Relaxed structures from a DFT study of the Σ3 (441)/(225)[1-10] asymmetric tilt grain boundary in fcc Ir

They can include metastable forms and reference structures, such as a clean host or a free molecule. Learned potentials proposed many of the starting structures, and made any amorphous part.

One form of the boundary (Ir76), relaxed in r2SCAN:
76
Lattice="2.7188 0 0 0 15.6184 0.0026 0 2.8873 25.8037" pbc="T T T"
Ir 0 7.809 0
Ir 1.359 13.717 0.336
Ir 0 4.029 0.659
Ir 1.359 9.926 1.026
Ir 0 0.244 1.329
Ir 1.359 6.149 1.647
Ir 0 12.049 2.011
Ir 1.359 2.39 2.33
Ir 0 8.268 2.721
Ir 1.359 14.193 2.975
Ir 0 4.535 3.348
Ir 1.359 10.372 3.718
Ir 0 0.716 3.966
Ir 1.359 6.664 4.387
Ir 0 12.479 4.632
Ir 1.359 2.847 4.98
Ir 0 8.83 5.532
Ir 1.359 14.617 5.612
Ir 0 4.973 6.004
Ir 0 1.11 6.609
Ir 1.359 12.111 6.853
Ir 1.359 7.116 7.056
Ir 1.359 3.205 7.626
Ir 0 14.225 7.893
Ir 1.359 9.681 7.959
Ir 0 5.323 8.633
Ir 1.359 16.348 8.904
Ir 0 11.788 9.136
Ir 1.359 7.397 9.653
Ir 0 2.874 9.93
Ir 1.359 13.96 10.198
Ir 0 9.507 10.479
Ir 1.359 5.005 10.945
Ir 0 16.109 11.222
Ir 1.359 11.619 11.525
Ir 0 7.135 11.943
Ir 1.359 2.629 12.241
Ir 0 13.751 12.538
Ir 1.359 9.255 12.902
Ir 0 4.759 13.265
Ir 1.359 15.881 13.562
Ir 0 11.375 13.86
Ir 1.359 6.892 14.278
Ir 0 2.401 14.581
Ir 1.359 13.505 14.858
Ir 0 9.003 15.324
Ir 1.359 4.55 15.605
Ir 0 15.636 15.873
Ir 1.359 11.113 16.15
Ir 0 6.722 16.667
Ir 1.359 2.162 16.899
Ir 0 13.187 17.17
Ir 1.359 8.829 17.844
Ir 0 4.285 17.91
Ir 1.359 15.305 18.177
Ir 1.359 11.394 18.748
Ir 1.359 6.399 18.951
Ir 0 17.4 19.195
Ir 0 13.537 19.799
Ir 1.359 3.893 20.191
Ir 0 9.68 20.271
Ir 1.359 15.663 20.823
Ir 0 6.031 21.171
Ir 1.359 11.846 21.416
Ir 0 17.794 21.837
Ir 1.359 8.138 22.085
Ir 0 13.975 22.455
Ir 1.359 4.317 22.828
Ir 0 10.242 23.082
Ir 1.359 16.12 23.473
Ir 0 6.461 23.792
Ir 1.359 12.361 24.156
Ir 0 18.266 24.474
Ir 1.359 8.584 24.777
Ir 0 14.481 25.144
Ir 1.359 4.793 25.467

One form of the boundary (Ir76), relaxed in r2SCAN:
76
Lattice="2.7188 0 0 0 15.6184 0.0001 0 -2.9768 25.5713" pbc="T T T"
Ir 0 7.809 0
Ir 1.359 13.716 0.373
Ir 0 4.018 0.622
Ir 1.359 9.939 1.043
Ir 0 0.242 1.329
Ir 1.359 6.138 1.622
Ir 0 12.063 2.061
Ir 1.359 2.353 2.308
Ir 0 8.273 2.657
Ir 1.359 14.24 3.021
Ir 0 4.435 3.289
Ir 1.359 10.44 3.796
Ir 0 0.774 4.011
Ir 1.359 6.506 4.254
Ir 0 12.691 4.736
Ir 1.359 2.911 5.031
Ir 0 8.461 5.26
Ir 1.359 14.832 5.74
Ir 0 5.034 6.047
Ir 0 10.605 6.289
Ir 0 1.326 6.745
Ir 1.359 7.206 7.092
Ir 1.359 12.612 7.177
Ir 1.359 3.454 7.76
Ir 0 -0.939 8.151
Ir 1.359 10.068 8.439
Ir 0 5.598 8.775
Ir 1.359 1.148 9.131
Ir 0 12.236 9.46
Ir 1.359 7.752 9.708
Ir 0 3.259 10.127
Ir 1.359 14.358 10.448
Ir 0 9.848 10.768
Ir 1.359 5.382 11.142
Ir 0 0.881 11.444
Ir 1.359 11.991 11.789
Ir 0 7.509 12.094
Ir 1.359 3.009 12.45
Ir 0 -1.488 12.786
Ir 1.359 9.633 13.121
Ir 0 5.133 13.477
Ir 1.359 0.65 13.782
Ir 0 11.761 14.128
Ir 1.359 7.26 14.43
Ir 0 2.793 14.803
Ir 1.359 -1.716 15.123
Ir 0 9.383 15.444
Ir 1.359 4.89 15.863
Ir 0 0.405 16.111
Ir 1.359 11.494 16.441
Ir 0 7.044 16.797
Ir 1.359 2.574 17.132
Ir 0 13.581 17.42
Ir 1.359 9.188 17.812
Ir 1.359 0.029 18.394
Ir 1.359 5.435 18.48
Ir 0 11.316 18.826
Ir 0 2.037 19.282
Ir 0 7.608 19.525
Ir 1.359 -2.19 19.831
Ir 0 4.18 20.311
Ir 1.359 9.731 20.54
Ir 0 -0.049 20.836
Ir 1.359 6.136 21.318
Ir 0 11.868 21.56
Ir 1.359 2.202 21.776
Ir 0 8.207 22.282
Ir 1.359 -1.598 22.55
Ir 0 4.368 22.915
Ir 1.359 10.289 23.263
Ir 0 0.578 23.51
Ir 1.359 6.503 23.95
Ir 0 12.4 24.243
Ir 1.359 2.702 24.529
Ir 0 8.623 24.95
Ir 1.359 -1.074 25.198

One form of the boundary (Ir77), relaxed in r2SCAN:
77
Lattice="2.7188 0 0 0 15.6184 0.0014 -1.3594 -1.342 26.2281" pbc="T T T"
Ir 0 7.809 0
Ir 1.359 13.719 0.35
Ir 0 4.016 0.641
Ir 1.359 9.946 1.038
Ir 0 0.246 1.335
Ir 1.359 6.14 1.641
Ir 0 12.053 2.032
Ir 1.359 2.403 2.34
Ir 0 8.253 2.674
Ir 1.359 14.205 3.003
Ir 0 4.528 3.337
Ir 1.359 10.325 3.721
Ir 0 0.743 3.993
Ir 1.359 6.652 4.306
Ir 0 12.479 4.661
Ir 1.359 2.895 5.003
Ir 1.359 14.648 5.637
Ir 0 5.098 5.991
Ir 0 9.65 5.983
Ir 0 1.168 6.637
Ir 1.359 7.413 6.868
Ir 1.359 12.107 6.916
Ir 1.359 3.326 7.632
Ir 0 14.288 7.925
Ir 1.359 9.795 8.273
Ir 0 5.534 8.57
Ir 1.359 0.841 8.933
Ir 0 11.944 9.259
Ir 1.359 7.532 9.647
Ir 0 3.002 9.932
Ir 1.359 14.091 10.258
Ir 0 9.628 10.616
Ir 1.359 5.134 10.915
Ir 0 0.625 11.26
Ir 1.359 11.761 11.624
Ir 0 7.263 11.961
Ir 1.359 2.757 12.268
Ir 0 13.891 12.612
Ir 1.359 9.398 12.972
Ir 0 4.881 13.256
Ir 1.359 0.388 13.616
Ir 0 11.522 13.96
Ir 1.359 7.015 14.267
Ir 0 2.518 14.604
Ir 1.359 13.654 14.968
Ir 0 9.145 15.314
Ir 1.359 4.651 15.612
Ir 0 0.188 15.97
Ir 1.359 11.276 16.296
Ir 0 6.747 16.582
Ir 1.359 2.335 16.969
Ir 0 13.437 17.295
Ir 1.359 8.745 17.659
Ir 0 4.484 17.955
Ir 1.359 -0.009 18.303
Ir 0 10.953 18.596
Ir 0 2.172 19.312
Ir 0 6.866 19.36
Ir 1.359 13.111 19.591
Ir 1.359 4.629 20.245
Ir 1.359 9.181 20.237
Ir 0 -0.369 20.591
Ir 0 11.384 21.225
Ir 1.359 1.799 21.568
Ir 0 7.627 21.922
Ir 1.359 13.535 22.235
Ir 0 3.954 22.507
Ir 1.359 9.75 22.892
Ir 0 0.074 23.225
Ir 1.359 6.025 23.555
Ir 0 11.876 23.888
Ir 1.359 2.226 24.197
Ir 0 8.139 24.587
Ir 1.359 14.033 24.893
Ir 0 4.333 25.19
Ir 1.359 10.263 25.587
Ir 0 0.56 25.879
